Relaxed structures from a DFT study of cyclo[C(CC)CCC(CH3)(O)CHCH] adsorbed on Ru(10-11)

They can include metastable forms and reference structures, such as a clean host or a free molecule. Learned potentials proposed many of the starting structures, and made any amorphous part.

A slab (C9H5ORu96), relaxed in rev-vdW-DF2 with the first 48 atoms held:
111
Lattice="12.7002 0 0 -2.2867 12.4927 0 0 0 25" pbc="T T F"
Ru -0.196 1.928 6
Ru 6.154 1.928 6
Ru 1.54 4.01 6
Ru 7.89 4.01 6
Ru 3.275 6.092 6
Ru 9.625 6.092 6
Ru -1.339 8.174 6
Ru 5.011 8.174 6
Ru 0.396 10.256 6
Ru 6.746 10.256 6
Ru 2.132 12.338 6
Ru 8.482 12.338 6
Ru 2.401 1.528 6.343
Ru 8.751 1.528 6.343
Ru 4.136 3.61 6.343
Ru 10.486 3.61 6.343
Ru -0.478 5.692 6.343
Ru 5.872 5.692 6.343
Ru 1.257 7.774 6.343
Ru 7.607 7.774 6.343
Ru 2.993 9.856 6.343
Ru 9.343 9.856 6.343
Ru -1.622 11.938 6.343
Ru 4.728 11.938 6.343
Ru 4.419 1.61 8.058
Ru 10.769 1.61 8.058
Ru -0.196 3.692 8.058
Ru 6.154 3.692 8.058
Ru 1.54 5.774 8.058
Ru 7.89 5.774 8.058
Ru 3.275 7.856 8.058
Ru 9.625 7.856 8.058
Ru -1.339 9.939 8.058
Ru 5.011 9.939 8.058
Ru 0.396 12.021 8.058
Ru 6.746 12.021 8.058
Ru 0.665 1.21 8.401
Ru 7.015 1.21 8.401
Ru 2.401 3.292 8.401
Ru 8.751 3.292 8.401
Ru 4.136 5.374 8.401
Ru 10.486 5.374 8.401
Ru -0.478 7.456 8.401
Ru 5.872 7.456 8.401
Ru 1.257 9.539 8.401
Ru 7.607 9.539 8.401
Ru 2.993 11.621 8.401
Ru 9.343 11.621 8.401
Ru 10.764 3.382 10.145
Ru 6.149 5.469 10.147
Ru 1.553 7.54 10.124
Ru 3.264 9.627 10.15
Ru 9.625 9.629 10.147
Ru -1.349 11.718 10.137
Ru 4.996 11.709 10.146
Ru 2.682 1.302 10.152
Ru 9.014 1.277 10.169
Ru 4.411 3.38 10.152
Ru -0.191 5.467 10.178
Ru 7.881 7.542 10.16
Ru 11.604 0.885 10.449
Ru 7.589 11.281 10.438
Ru 5.266 0.902 10.475
Ru 0.662 3.011 10.466
Ru 7.031 2.985 10.497
Ru 2.406 5.075 10.463
Ru 8.763 5.067 10.504
Ru 4.125 7.147 10.478
Ru 10.485 7.135 10.505
Ru -0.493 9.207 10.488
Ru 5.86 9.221 10.478
Ru 1.244 11.305 10.482
Ru 7.254 0.937 12.142
Ru 0.984 0.958 12.123
Ru 2.7 3.057 12.148
Ru 4.436 5.132 12.141
Ru 6.164 7.204 12.14
Ru 1.553 9.287 12.14
Ru 7.87 9.332 12.128
Ru 3.282 11.366 12.136
Ru 9.632 11.393 12.118
Ru 9.048 3.018 12.19
Ru 10.78 5.168 12.237
Ru -0.166 7.247 12.213
Ru 3.538 0.587 12.435
Ru 11.693 2.585 12.409
Ru 5.27 2.671 12.431
Ru 6.99 4.748 12.412
Ru 2.419 6.833 12.422
Ru 4.117 8.898 12.425
Ru -0.489 11.003 12.412
Ru 5.841 10.983 12.416
Ru 9.854 0.478 12.511
Ru 0.675 4.696 12.515
Ru 8.695 6.824 12.5
Ru 10.501 9.024 12.469
C 10.025 1.967 13.773
C -0.972 6.532 13.915
C -0.745 5.142 14.002
O 9.751 7.891 14.004
C 10.692 3.07 14.139
C 10.918 4.355 14.656
C 10.773 7.245 14.851
H -0.72 9.036 14.982
C 10.046 4.98 15.633
C -1.229 8.335 15.662
C 10.002 6.321 15.752
H 9.393 4.336 16.225
H -0.476 7.886 16.327
H 10.733 8.88 16.268
H 9.327 6.802 16.465

A slab (C9H5ORu96), relaxed in rev-vdW-DF2 with the first 48 atoms held:
111
Lattice="12.7002 0 0 -2.2867 12.4927 0 0 0 25" pbc="T T F"
Ru -0.196 1.928 6
Ru 6.154 1.928 6
Ru 1.54 4.01 6
Ru 7.89 4.01 6
Ru 3.275 6.092 6
Ru 9.625 6.092 6
Ru -1.339 8.174 6
Ru 5.011 8.174 6
Ru 0.396 10.256 6
Ru 6.746 10.256 6
Ru 2.132 12.338 6
Ru 8.482 12.338 6
Ru 2.401 1.528 6.343
Ru 8.751 1.528 6.343
Ru 4.136 3.61 6.343
Ru 10.486 3.61 6.343
Ru -0.478 5.692 6.343
Ru 5.872 5.692 6.343
Ru 1.257 7.774 6.343
Ru 7.607 7.774 6.343
Ru 2.993 9.856 6.343
Ru 9.343 9.856 6.343
Ru -1.622 11.938 6.343
Ru 4.728 11.938 6.343
Ru 4.419 1.61 8.058
Ru 10.769 1.61 8.058
Ru -0.196 3.692 8.058
Ru 6.154 3.692 8.058
Ru 1.54 5.774 8.058
Ru 7.89 5.774 8.058
Ru 3.275 7.856 8.058
Ru 9.625 7.856 8.058
Ru -1.339 9.939 8.058
Ru 5.011 9.939 8.058
Ru 0.396 12.021 8.058
Ru 6.746 12.021 8.058
Ru 0.665 1.21 8.401
Ru 7.015 1.21 8.401
Ru 2.401 3.292 8.401
Ru 8.751 3.292 8.401
Ru 4.136 5.374 8.401
Ru 10.486 5.374 8.401
Ru -0.478 7.456 8.401
Ru 5.872 7.456 8.401
Ru 1.257 9.539 8.401
Ru 7.607 9.539 8.401
Ru 2.993 11.621 8.401
Ru 9.343 11.621 8.401
Ru 2.659 1.31 10.148
Ru 9.062 1.327 10.141
Ru 4.41 3.395 10.129
Ru 10.769 3.382 10.141
Ru 9.621 9.622 10.141
Ru 4.993 11.684 10.083
Ru -0.194 5.466 10.159
Ru 6.152 5.458 10.164
Ru 7.872 7.54 10.185
Ru 1.545 7.55 10.166
Ru 3.268 9.604 10.163
Ru -1.368 11.713 10.154
Ru 5.235 0.895 10.443
Ru 11.615 0.9 10.502
Ru 0.645 2.986 10.486
Ru 7.009 2.998 10.452
Ru 2.405 5.066 10.492
Ru 8.739 5.057 10.492
Ru 4.147 7.128 10.499
Ru 10.479 7.145 10.48
Ru -0.494 9.225 10.484
Ru 5.848 9.22 10.455
Ru 1.24 11.306 10.477
Ru 7.628 11.316 10.47
Ru 7.279 0.978 11.956
Ru 2.735 3.044 12.147
Ru 10.809 5.135 12.141
Ru -0.166 7.2 12.149
Ru 0.948 0.966 12.151
Ru 9.032 3.063 12.169
Ru 4.479 5.047 12.155
Ru 1.536 9.301 12.157
Ru 7.895 9.258 12.212
Ru 3.253 11.427 12.158
Ru 9.637 11.374 12.163
Ru 6.205 7.197 12.259
Ru 5.929 11.032 12.348
Ru 3.498 0.585 12.419
Ru 11.637 2.689 12.421
Ru 0.672 4.742 12.431
Ru 2.411 6.836 12.431
Ru 8.793 6.808 12.439
Ru 10.471 8.909 12.423
Ru -0.497 10.996 12.426
Ru 4.094 8.916 12.532
Ru 9.879 0.615 12.554
Ru 5.285 2.542 12.588
Ru 7.035 4.705 12.578
C 6.098 9.084 13.4
C 6.576 1.286 13.85
C 4.195 12.344 13.78
O 8.085 3.24 13.954
C 5.196 9.977 14.001
C 5.273 11.441 14.298
C 8.953 1.051 14.582
C 7.712 1.977 14.618
C 6.536 12.115 14.612
H 7.351 11.518 15.031
H 9.804 1.461 15.14
C 7.32 2.34 16.046
H 6.463 3.029 16.026
H 7.031 1.435 16.601
H 8.16 2.828 16.561

A slab (C9H5ORu96), relaxed in rev-vdW-DF2 with the first 48 atoms held:
111
Lattice="12.7002 0 0 -2.2867 12.4927 0 0 0 25" pbc="T T F"
Ru -0.196 1.928 6
Ru 6.154 1.928 6
Ru 1.54 4.01 6
Ru 7.89 4.01 6
Ru 3.275 6.092 6
Ru 9.625 6.092 6
Ru -1.339 8.174 6
Ru 5.011 8.174 6
Ru 0.396 10.256 6
Ru 6.746 10.256 6
Ru 2.132 12.338 6
Ru 8.482 12.338 6
Ru 2.401 1.528 6.343
Ru 8.751 1.528 6.343
Ru 4.136 3.61 6.343
Ru 10.486 3.61 6.343
Ru -0.478 5.692 6.343
Ru 5.872 5.692 6.343
Ru 1.257 7.774 6.343
Ru 7.607 7.774 6.343
Ru 2.993 9.856 6.343
Ru 9.343 9.856 6.343
Ru -1.622 11.938 6.343
Ru 4.728 11.938 6.343
Ru 4.419 1.61 8.058
Ru 10.769 1.61 8.058
Ru -0.196 3.692 8.058
Ru 6.154 3.692 8.058
Ru 1.54 5.774 8.058
Ru 7.89 5.774 8.058
Ru 3.275 7.856 8.058
Ru 9.625 7.856 8.058
Ru -1.339 9.939 8.058
Ru 5.011 9.939 8.058
Ru 0.396 12.021 8.058
Ru 6.746 12.021 8.058
Ru 0.665 1.21 8.401
Ru 7.015 1.21 8.401
Ru 2.401 3.292 8.401
Ru 8.751 3.292 8.401
Ru 4.136 5.374 8.401
Ru 10.486 5.374 8.401
Ru -0.478 7.456 8.401
Ru 5.872 7.456 8.401
Ru 1.257 9.539 8.401
Ru 7.607 9.539 8.401
Ru 2.993 11.621 8.401
Ru 9.343 11.621 8.401
Ru 4.421 3.384 10.15
Ru 10.752 3.388 10.143
Ru -0.201 5.472 10.145
Ru 6.138 5.457 10.149
Ru 7.892 7.54 10.147
Ru 1.528 7.553 10.15
Ru 3.284 9.611 10.124
Ru 9.612 9.624 10.149
Ru -1.35 11.715 10.148
Ru 2.666 1.304 10.157
Ru 9.055 1.296 10.163
Ru 5.009 11.687 10.168
Ru 5.854 9.193 10.433
Ru 5.271 0.891 10.498
Ru 11.621 0.903 10.476
Ru 0.656 2.982 10.472
Ru 7.025 2.953 10.477
Ru 2.403 5.063 10.47
Ru 8.739 5.06 10.484
Ru 4.126 7.144 10.486
Ru 10.48 7.152 10.475
Ru -0.484 9.234 10.483
Ru 1.271 11.313 10.48
Ru 7.594 11.333 10.486
Ru 7.356 0.928 12.147
Ru 0.901 0.952 12.142
Ru 9.06 3.067 12.145
Ru 4.45 5.155 12.146
Ru 10.784 5.152 12.138
Ru -0.18 7.221 12.144
Ru 6.176 7.201 12.137
Ru 1.563 9.299 12.141
Ru 7.893 9.281 12.136
Ru 9.648 11.358 12.132
Ru 2.644 3.086 12.183
Ru 3.289 11.385 12.223
Ru 11.635 2.709 12.407
Ru 7.009 4.746 12.416
Ru 0.64 4.772 12.409
Ru 2.393 6.842 12.418
Ru 8.742 6.83 12.431
Ru 4.132 8.905 12.416
Ru 10.469 8.908 12.429
Ru -0.484 10.991 12.418
Ru 3.479 0.514 12.499
Ru 9.991 0.58 12.546
Ru 5.303 2.672 12.524
Ru 5.929 10.914 12.492
C 3.505 2.364 13.764
C 4.048 12.483 13.816
C 5.404 12.177 13.98
C 4.45 1.47 14.116
O 9.715 0.875 14.445
C 5.757 1.124 14.514
C 8.556 0.269 15.071
H 7.35 10.936 15.474
C 6.552 1.752 15.562
C 7.822 1.365 15.813
C 6.774 11.685 16.037
H 6.1 2.574 16.122
H 5.93 11.188 16.537
H 8.41 1.878 16.58
H 7.424 12.146 16.795

A slab (C9H5ORu96), relaxed in rev-vdW-DF2 with the first 48 atoms held:
111
Lattice="12.7002 0 0 -2.2867 12.4927 0 0 0 25" pbc="T T F"
Ru -0.196 1.928 6
Ru 6.154 1.928 6
Ru 1.54 4.01 6
Ru 7.89 4.01 6
Ru 3.275 6.092 6
Ru 9.625 6.092 6
Ru -1.339 8.174 6
Ru 5.011 8.174 6
Ru 0.396 10.256 6
Ru 6.746 10.256 6
Ru 2.132 12.338 6
Ru 8.482 12.338 6
Ru 2.401 1.528 6.343
Ru 8.751 1.528 6.343
Ru 4.136 3.61 6.343
Ru 10.486 3.61 6.343
Ru -0.478 5.692 6.343
Ru 5.872 5.692 6.343
Ru 1.257 7.774 6.343
Ru 7.607 7.774 6.343
Ru 2.993 9.856 6.343
Ru 9.343 9.856 6.343
Ru -1.622 11.938 6.343
Ru 4.728 11.938 6.343
Ru 4.419 1.61 8.058
Ru 10.769 1.61 8.058
Ru -0.196 3.692 8.058
Ru 6.154 3.692 8.058
Ru 1.54 5.774 8.058
Ru 7.89 5.774 8.058
Ru 3.275 7.856 8.058
Ru 9.625 7.856 8.058
Ru -1.339 9.939 8.058
Ru 5.011 9.939 8.058
Ru 0.396 12.021 8.058
Ru 6.746 12.021 8.058
Ru 0.665 1.21 8.401
Ru 7.015 1.21 8.401
Ru 2.401 3.292 8.401
Ru 8.751 3.292 8.401
Ru 4.136 5.374 8.401
Ru 10.486 5.374 8.401
Ru -0.478 7.456 8.401
Ru 5.872 7.456 8.401
Ru 1.257 9.539 8.401
Ru 7.607 9.539 8.401
Ru 2.993 11.621 8.401
Ru 9.343 11.621 8.401
Ru 2.674 1.302 10.146
Ru 9.017 1.31 10.129
Ru 10.744 3.396 10.117
Ru 7.879 7.513 10.109
Ru -1.326 11.713 10.138
Ru 4.994 11.73 10.122
Ru 4.409 3.378 10.158
Ru -0.217 5.482 10.154
Ru 6.144 5.461 10.152
Ru 1.522 7.547 10.153
Ru 3.263 9.633 10.155
Ru 9.629 9.62 10.156
Ru 5.269 0.894 10.478
Ru 11.621 0.919 10.483
Ru 0.659 2.978 10.493
Ru 7.003 2.976 10.482
Ru 2.386 5.064 10.487
Ru 8.737 5.06 10.483
Ru 4.144 7.138 10.498
Ru 10.453 7.159 10.481
Ru -0.487 9.248 10.466
Ru 5.841 9.231 10.473
Ru 1.234 11.319 10.479
Ru 7.596 11.318 10.47
Ru 7.365 0.914 12.143
Ru 2.711 3.035 12.149
Ru 9.037 3.036 12.143
Ru 4.44 5.115 12.144
Ru 10.761 5.18 12.143
Ru 1.561 9.282 12.134
Ru 7.879 9.311 12.052
Ru 3.333 11.361 12.148
Ru 9.639 11.36 12.113
Ru -0.207 7.241 12.156
Ru 6.128 7.184 12.18
Ru 1.008 0.961 12.268
Ru 3.586 0.577 12.425
Ru 5.279 2.646 12.42
Ru 6.994 4.694 12.423
Ru 0.652 4.768 12.417
Ru 2.377 6.832 12.429
Ru 8.745 6.8 12.435
Ru 4.093 8.895 12.429
Ru -0.406 10.954 12.432
Ru 11.633 2.788 12.466
Ru 9.941 0.532 12.621
Ru 10.47 8.884 12.63
Ru 5.854 10.916 12.584
C 11.803 1.115 13.419
O 7.494 7.814 13.786
C 7.444 10.244 13.847
C 8.26 11.397 13.83
C 12.636 0.09 13.87
C 9.666 11.363 14.252
C 9.439 8.913 14.642
C 7.899 8.996 14.619
C 10.265 10.072 14.604
H -1.464 10.067 15.107
H 9.81 8.049 15.204
H 6.177 8.82 15.897
C 7.272 8.828 15.99
H 7.602 7.885 16.45
H 7.565 9.669 16.637
